Relaxed structures: P-3m1 SrZn2P2(10-11) on I-42d CuInS2(101)

3 cells of SrZn2P2(10-11) on 3 of CuInS2(101), with [1-10-1] along [1-3-1]; the film is strained by +4.3% and +1.5% in the plane and −1.1% along its normal. The learned potential PET-MAD placed the film on the substrate, for up to three pairs of terminations. DFT then relaxed up to 6 Å on each side of the interface, with the rest of the substrate held and the rest of the film rigid, and the same atoms of each slab alone.

The interface (30 Cu, 30 In, 42 P, 60 S, 21 Sr and 42 Zn atoms), relaxed in r2SCAN+rVV10:
225
Lattice="8.2456 6.1944 0 -8.2456 6.1944 0 0 0 60.48" pbc="T T F"
S -4.144 5.666 7.683
S 1.353 5.666 7.683
S 6.85 5.666 7.683
S -1.138 3.288 8.883
S 4.359 3.288 8.883
S 1.611 9.483 8.883
In -5.107 7.411 8.967
In 0.39 7.411 8.967
In 5.887 7.411 8.967
In -2.731 5.019 9.548
In 2.766 5.019 9.548
In 0.017 11.214 9.548
S -6.98 7.021 10.465
S -1.483 7.021 10.465
S 4.014 7.021 10.465
Cu -0.102 2.672 10.823
Cu -2.851 8.867 10.823
Cu 2.646 8.867 10.823
S -4.26 4.461 11.467
S 1.237 4.461 11.467
S -1.512 10.655 11.467
Cu -5.479 6.309 12.069
Cu 0.018 6.309 12.069
Cu 5.515 6.309 12.069
S -1.388 1.922 12.579
S -4.137 8.117 12.579
S 1.36 8.117 12.579
In -2.748 3.852 13.327
In 2.748 3.852 13.327
In 0 10.046 13.327
S -6.712 5.705 13.942
S -1.215 5.705 13.942
S 4.282 5.705 13.942
In 0 1.364 14.558
In -2.748 7.559 14.558
In 2.748 7.559 14.558
S -4.123 3.289 15.317
S 1.374 3.289 15.317
S -1.374 9.483 15.317
Cu -5.497 5.071 15.79
Cu 0 5.071 15.79
Cu 5.497 5.071 15.79
S -4.282 6.925 16.406
S 1.215 6.925 16.406
S 6.712 6.925 16.406
Cu -2.748 2.584 17.021
Cu 2.748 2.584 17.021
Cu 0 8.778 17.021
S -1.374 4.367 17.494
S 4.123 4.367 17.494
S 1.374 10.561 17.494
In 0 0.097 18.253
In -2.748 6.291 18.253
In 2.749 6.291 18.253
S 1.534 1.95 18.869
S -1.215 8.144 18.869
S 4.282 8.144 18.869
In 0 3.803 19.485
In -2.748 9.998 19.485
In 2.748 9.998 19.485
S -4.123 5.728 20.243
S 1.374 5.728 20.243
S 6.871 5.728 20.243
Cu -5.497 7.51 20.716
Cu 0 7.51 20.716
Cu 5.497 7.51 20.716
S -1.534 3.17 21.332
S 3.963 3.17 21.332
S 1.215 9.364 21.332
Cu -2.748 5.023 21.948
Cu 2.748 5.023 21.948
Cu 0 11.217 21.948
S -6.871 6.806 22.42
S -1.374 6.806 22.42
S 4.123 6.806 22.42
In 0 2.536 23.179
In -2.748 8.73 23.179
In 2.748 8.73 23.179
S -3.963 4.389 23.795
S 1.534 4.389 23.795
S -1.215 10.584 23.795
In -5.497 6.243 24.411
In 0 6.243 24.411
In 5.497 6.243 24.411
S -1.374 1.972 25.17
S -4.123 8.167 25.17
S 1.374 8.167 25.17
Cu -2.748 3.755 25.642
Cu 2.748 3.755 25.642
Cu 0 9.95 25.642
S -7.031 5.609 26.258
S -1.534 5.609 26.258
S 3.963 5.609 26.258
Cu -0.016 1.256 26.891
Cu -2.759 7.45 26.86
Cu 2.809 7.506 26.855
S 1.379 3.039 27.304
S -1.453 9.299 27.259
S -4.052 3.054 27.407
In -0.04 4.897 28.11
In 5.526 5.054 28.097
In -5.537 4.904 28.152
S 1.36 6.89 28.536
S -3.952 6.747 28.684
S 7.051 6.877 28.79
In 2.817 2.492 29.256
In -0.12 8.746 29.262
In -2.757 2.51 29.513
S 4 4.59 30.024
Cu 2.892 6.54 30.048
Cu -2.364 6.224 30.198
S 1.339 10.535 30.206
S -1.185 4.343 30.279
Cu -7.852 6.366 30.271
S -1.72 8.211 30.983
S 1.588 1.798 31.195
S 3.85 8.128 31.235
Cu -2.852 10.161 31.619
Cu 0.491 3.675 31.788
Cu 1.765 8.84 31.78
Zn -1.122 8.292 33.299
Zn -1.23 4.263 33.494
Zn 7.196 6.278 33.452
Sr 3.708 6.305 33.589
Sr -4.768 8.283 33.581
Sr -4.564 4.183 33.693
P -2.384 6.277 33.744
P -2.265 10.425 33.74
P -2.175 2.138 33.779
P 1.18 4.268 33.88
P 1.214 8.358 33.907
P -7.02 6.208 34.005
Zn 0.131 2.126 34.825
Zn 0.088 6.292 34.753
Zn 0.184 10.384 34.813
Zn -2.784 2.138 36.117
Zn 5.365 4.214 36.119
Zn -2.853 6.266 36.091
P 4.248 6.286 36.74
P -4.018 8.338 36.729
P -3.983 4.192 36.761
Sr 1.911 4.217 36.897
Sr -6.332 6.272 36.942
Sr 1.924 8.335 36.916
P -0.475 6.294 37.09
P -0.526 10.384 37.098
P -0.439 2.158 37.155
Zn -1.64 4.216 37.818
Zn 6.601 6.281 37.818
Zn -1.669 8.331 37.817
Zn -4.485 4.206 39.145
Zn 3.76 6.27 39.145
Zn -4.485 8.335 39.145
P 2.594 4.217 39.878
P -5.652 6.282 39.878
P 2.594 8.347 39.878
Sr 0.221 2.149 40.037
Sr 0.221 6.279 40.037
Sr 0.221 10.409 40.037
P -2.153 4.214 40.196
P 6.092 6.279 40.196
P -2.153 8.343 40.196
Zn 4.928 4.225 40.93
Zn -3.318 6.289 40.93
Zn 4.928 8.354 40.93
Zn 2.124 4.206 42.265
Zn -6.122 6.27 42.265
Zn 2.124 8.335 42.265
P 0.957 2.152 42.998
P 0.957 6.282 42.998
P 0.957 10.412 42.998
Sr -1.416 4.214 43.157
Sr 6.829 6.279 43.157
Sr -1.416 8.344 43.157
P 4.456 4.214 43.316
P -3.79 6.279 43.316
P 4.456 8.343 43.316
Zn -4.955 4.225 44.049
Zn 3.291 6.289 44.049
Zn -4.955 8.354 44.049
Zn 0.487 2.141 45.384
Zn 0.487 6.27 45.384
Zn 0.487 10.4 45.384
P -0.68 4.217 46.117
P 7.566 6.282 46.117
P -0.68 8.347 46.117
Sr 5.193 4.214 46.276
Sr -3.053 6.279 46.276
Sr 5.193 8.344 46.276
P 2.819 2.149 46.435
P -5.427 4.214 46.435
P 2.819 6.279 46.435
Zn 1.654 4.225 47.169
Zn -6.591 6.289 47.169
Zn 1.654 8.354 47.169
Zn -1.15 4.206 48.504
Zn 7.096 6.27 48.504
Zn -1.15 8.335 48.504
P -2.335 2.145 49.194
P -2.335 6.275 49.194
P -2.335 10.405 49.194
Sr -4.711 4.214 49.379
Sr 3.535 6.279 49.379
Sr -4.711 8.344 49.379
P 1.167 4.213 49.567
P -7.079 6.278 49.567
P 1.167 8.342 49.567
Zn -0.034 2.146 50.271
Zn -0.035 6.275 50.271
Zn -0.034 10.405 50.271
Zn 5.235 4.217 51.503
Zn -3.011 6.282 51.503
Zn 5.235 8.347 51.503
P -4.034 4.216 52.392
P 4.212 6.281 52.392
P -4.034 8.345 52.392
Sr 1.83 4.216 52.545
Sr -6.415 6.28 52.545
Sr 1.831 8.345 52.545
P -0.497 2.152 52.676
P -0.497 6.281 52.676
P -0.497 10.411 52.676
Zn -1.693 4.217 52.808
Zn 6.553 6.282 52.808
Zn -1.693 8.346 52.808

The strained slab of P-3m1 SrZn2P2(10-11) alone (42 P, 21 Sr and 42 Zn atoms), relaxed in r2SCAN+rVV10:
105
Lattice="8.2456 6.1944 0 -8.2456 6.1944 0 0 0 33.6" pbc="T T F"
Zn -1.139 4.21 7.172
Zn 7.106 6.274 7.173
Zn -1.139 8.34 7.172
P -2.336 2.145 7.281
P -2.336 6.275 7.281
P -2.336 10.404 7.281
Sr -4.639 4.21 7.394
Sr 3.606 6.275 7.394
Sr -4.64 8.34 7.394
P 1.207 4.21 7.564
P -7.038 6.275 7.564
P 1.207 8.34 7.564
Zn 0.207 2.145 8.447
Zn 0.207 6.275 8.447
Zn 0.209 10.404 8.447
Zn -2.808 2.144 9.678
Zn 5.438 4.21 9.678
Zn -2.808 6.274 9.678
P -3.983 4.209 10.39
P 4.262 6.274 10.39
P -3.983 8.338 10.39
Sr 1.907 4.209 10.573
Sr -6.338 6.274 10.573
Sr 1.907 8.338 10.573
P -0.489 2.145 10.752
P -0.489 6.274 10.753
P -0.489 10.404 10.752
Zn -1.65 4.21 11.457
Zn 6.596 6.274 11.457
Zn -1.65 8.339 11.457
Zn -4.484 4.203 12.789
Zn 3.762 6.268 12.789
Zn -4.484 8.332 12.789
P 2.595 4.215 13.522
P -5.651 6.279 13.522
P 2.595 8.344 13.522
Sr 0.222 2.147 13.681
Sr 0.222 6.276 13.681
Sr 0.222 10.406 13.681
P -2.152 4.211 13.84
P 6.094 6.276 13.84
P -2.152 8.341 13.84
Zn 4.929 4.222 14.573
Zn -3.317 6.287 14.573
Zn 4.929 8.351 14.573
Zn 2.125 4.203 15.908
Zn -6.121 6.268 15.908
Zn 2.125 8.332 15.908
P 0.958 2.15 16.641
P 0.958 6.279 16.641
P 0.958 10.409 16.641
Sr -1.415 4.211 16.8
Sr 6.831 6.276 16.8
Sr -1.415 8.341 16.8
P 4.457 4.211 16.959
P -3.789 6.276 16.959
P 4.457 8.341 16.959
Zn -4.953 4.222 17.693
Zn 3.292 6.287 17.693
Zn -4.953 8.351 17.693
Zn 0.488 2.138 19.028
Zn 0.488 6.268 19.028
Zn 0.488 10.397 19.028
P -0.679 4.215 19.761
P 7.567 6.279 19.761
P -0.679 8.344 19.761
Sr 5.194 4.211 19.92
Sr -3.052 6.276 19.92
Sr 5.194 8.341 19.92
P 2.82 2.146 20.078
P -5.426 4.211 20.078
P 2.82 6.276 20.078
Zn 1.655 4.222 20.812
Zn -6.59 6.287 20.812
Zn 1.655 8.351 20.812
Zn -1.149 4.203 22.147
Zn 7.097 6.268 22.147
Zn -1.149 8.332 22.147
P -2.333 2.143 22.837
P -2.333 6.272 22.837
P -2.333 10.402 22.837
Sr -4.709 4.211 23.022
Sr 3.536 6.276 23.022
Sr -4.709 8.341 23.022
P 1.168 4.21 23.21
P -7.077 6.275 23.21
P 1.168 8.34 23.21
Zn -0.033 2.143 23.914
Zn -0.033 6.272 23.914
Zn -0.033 10.402 23.914
Zn 5.236 4.214 25.146
Zn -3.009 6.279 25.146
Zn 5.236 8.344 25.146
P -4.032 4.213 26.036
P 4.213 6.278 26.036
P -4.032 8.343 26.036
Sr 1.832 4.213 26.189
Sr -6.414 6.278 26.189
Sr 1.832 8.342 26.189
P -0.495 2.149 26.319
P -0.495 6.278 26.319
P -0.495 10.408 26.319
Zn -1.691 4.214 26.451
Zn 6.554 6.279 26.451
Zn -1.691 8.344 26.451

The interface (30 Cu, 30 In, 42 P, 60 S, 21 Sr and 42 Zn atoms), relaxed in r2SCAN+rVV10:
225
Lattice="8.2456 6.1944 0 -8.2456 6.1944 0 0 0 60.48" pbc="T T F"
S 1.465 2.058 7.673
S -1.284 8.253 7.673
S 4.213 8.253 7.673
Cu -0.006 0.662 8.309
Cu -2.754 6.857 8.309
Cu 2.743 6.857 8.309
Cu 0.31 3.42 8.96
Cu -2.439 9.614 8.96
Cu 3.059 9.614 8.96
S -4.255 5.568 9.14
S 1.242 5.568 9.14
S 6.739 5.568 9.14
In -5.601 7.635 9.721
In -0.104 7.635 9.721
In 5.393 7.635 9.721
S -1.273 3.237 10.504
S 4.224 3.237 10.504
S 1.476 9.432 10.504
In -2.747 5.154 11.089
In 2.75 5.154 11.089
In 0.001 11.348 11.089
S -6.851 7.053 11.828
S -1.354 7.053 11.828
S 4.143 7.053 11.828
Cu 0.013 2.629 12.311
Cu -2.736 8.823 12.311
Cu 2.762 8.823 12.311
S -4.282 4.486 12.922
S 1.215 4.486 12.922
S -1.534 10.68 12.922
Cu -5.497 6.339 13.538
Cu 0 6.339 13.538
Cu 5.497 6.339 13.538
S -1.374 1.927 14.011
S -4.123 8.122 14.011
S 1.374 8.122 14.011
In -2.748 3.852 14.77
In 2.748 3.852 14.77
In 0 10.046 14.77
S -6.712 5.705 15.386
S -1.215 5.705 15.386
S 4.282 5.705 15.386
In 0 1.364 16.001
In -2.748 7.559 16.001
In 2.748 7.559 16.001
S -4.123 3.289 16.76
S 1.374 3.289 16.76
S -1.374 9.483 16.76
Cu -5.497 5.071 17.233
Cu 0 5.071 17.233
Cu 5.497 5.071 17.233
S -4.282 6.925 17.849
S 1.215 6.925 17.849
S 6.712 6.925 17.849
Cu -2.748 2.584 18.465
Cu 2.748 2.584 18.465
Cu 0 8.778 18.465
S -1.374 4.367 18.937
S 4.123 4.367 18.937
S 1.374 10.561 18.937
In 0 0.097 19.696
In -2.748 6.291 19.696
In 2.749 6.291 19.696
S 1.534 1.95 20.312
S -1.215 8.144 20.312
S 4.282 8.144 20.312
In 0 3.803 20.928
In -2.748 9.998 20.928
In 2.748 9.998 20.928
S -4.123 5.728 21.686
S 1.374 5.728 21.686
S 6.871 5.728 21.686
Cu -5.497 7.51 22.159
Cu 0 7.51 22.159
Cu 5.497 7.51 22.159
S -1.534 3.17 22.775
S 3.963 3.17 22.775
S 1.215 9.364 22.775
Cu -2.748 5.023 23.391
Cu 2.748 5.023 23.391
Cu 0 11.217 23.391
S -6.871 6.806 23.864
S -1.374 6.806 23.864
S 4.123 6.806 23.864
In 0 2.536 24.622
In -2.748 8.73 24.622
In 2.748 8.73 24.622
S -3.963 4.389 25.238
S 1.534 4.389 25.238
S -1.215 10.584 25.238
In -5.497 6.243 25.854
In 0 6.243 25.854
In 5.497 6.243 25.854
S -1.343 1.967 26.634
S -4.117 8.158 26.631
S 1.322 8.17 26.588
Cu -2.746 3.753 27.095
Cu 0.024 10.023 27.116
Cu 2.683 3.7 27.189
S 3.907 5.63 27.633
S -1.466 5.561 27.746
S -7.013 5.698 27.679
Cu -2.756 7.397 28.333
Cu 0.084 1.368 28.419
Cu 2.527 7.313 28.386
S 3.735 9.311 28.498
S -1.331 9.159 28.756
S 1.511 3.029 29.083
In 5.573 4.947 29.341
In -5.361 5.217 29.533
In -2.489 2.586 29.639
In 0.093 4.983 29.671
S 6.993 6.82 30.155
S -3.804 6.939 30.332
S 1.5 6.862 30.38
In -0.02 8.782 30.878
S 1.049 10.991 31.031
In 3.025 2.611 31.213
S -1.745 4.274 31.19
S 4.203 4.739 31.298
Zn 1.33 6.67 33.215
Sr -2.451 6.472 33.315
Zn 1.256 10.749 33.332
P -0.11 8.637 33.49
Sr -2.271 2.522 33.649
Zn 1.009 2.495 33.6
Sr 5.904 4.639 33.669
P -0.019 0.423 33.815
P 0.131 4.643 33.782
P -4.856 8.621 33.868
P -4.701 4.532 34.014
P 3.563 6.715 34.008
Zn 2.405 4.686 34.813
Zn -5.866 6.537 34.811
Zn 2.63 8.713 34.871
Zn -0.515 0.479 36.13
Zn -0.482 4.607 36.102
Zn -0.572 8.688 36.145
P -1.689 6.639 36.721
P -1.687 10.769 36.747
P -1.66 2.543 36.777
Sr -3.989 4.608 36.946
Sr -4.013 8.69 36.913
Sr 4.244 6.637 36.95
P 1.73 8.716 37.073
P 1.89 4.567 37.157
P -6.389 6.65 37.151
Zn 0.673 2.52 37.832
Zn 0.665 6.619 37.83
Zn 0.667 10.802 37.836
Zn -2.165 2.513 39.16
Zn 6.08 4.578 39.16
Zn -2.165 6.642 39.16
P -3.332 4.589 39.893
P 4.914 6.654 39.893
P -3.332 8.719 39.893
Sr 2.54 4.586 40.052
Sr -5.705 6.651 40.052
Sr 2.541 8.716 40.052
P 0.167 2.521 40.21
P 0.167 6.65 40.21
P 0.167 10.78 40.21
Zn -0.998 4.596 40.944
Zn 7.248 6.661 40.944
Zn -0.998 8.726 40.944
Zn -3.802 4.578 42.279
Zn 4.444 6.642 42.279
Zn -3.802 8.707 42.279
P 3.277 4.589 43.012
P -4.969 6.654 43.012
P 3.277 8.719 43.012
Sr 0.904 2.521 43.171
Sr 0.904 6.651 43.171
Sr 0.904 10.78 43.171
P -1.47 4.586 43.33
P 6.775 6.65 43.33
P -1.47 8.715 43.33
Zn -2.635 2.532 44.064
Zn 5.611 4.597 44.064
Zn -2.635 6.661 44.064
Zn 2.807 4.578 45.398
Zn -5.439 6.642 45.398
Zn 2.807 8.707 45.398
P 1.64 2.524 46.132
P 1.64 6.654 46.132
P 1.64 10.784 46.132
Sr -0.733 4.586 46.291
Sr 7.513 6.651 46.291
Sr -0.733 8.716 46.291
P -3.107 2.521 46.449
P 5.139 4.586 46.449
P -3.107 6.65 46.449
Zn -4.272 4.596 47.183
Zn 3.974 6.661 47.183
Zn -4.272 8.726 47.183
Zn 1.17 2.513 48.518
Zn 1.17 6.642 48.518
Zn 1.17 10.772 48.518
P -0.015 0.453 49.208
P -0.015 4.582 49.208
P -0.015 8.712 49.208
Sr -2.391 2.521 49.393
Sr 5.855 4.586 49.393
Sr -2.391 6.651 49.393
P -4.759 4.585 49.581
P 3.487 6.65 49.581
P -4.759 8.714 49.581
Zn 2.285 4.582 50.285
Zn -5.96 6.647 50.285
Zn 2.285 8.712 50.285
Zn -0.691 4.589 51.517
Zn 7.555 6.654 51.517
Zn -0.691 8.719 51.517
P -1.714 2.523 52.407
P -1.714 6.653 52.407
P -1.714 10.782 52.407
Sr -4.095 4.588 52.559
Sr 4.15 6.652 52.559
Sr -4.095 8.717 52.559
P 1.823 4.588 52.69
P -6.423 6.653 52.69
P 1.823 8.718 52.69
Zn 0.627 2.524 52.822
Zn 0.627 6.654 52.822
Zn 0.627 10.783 52.822
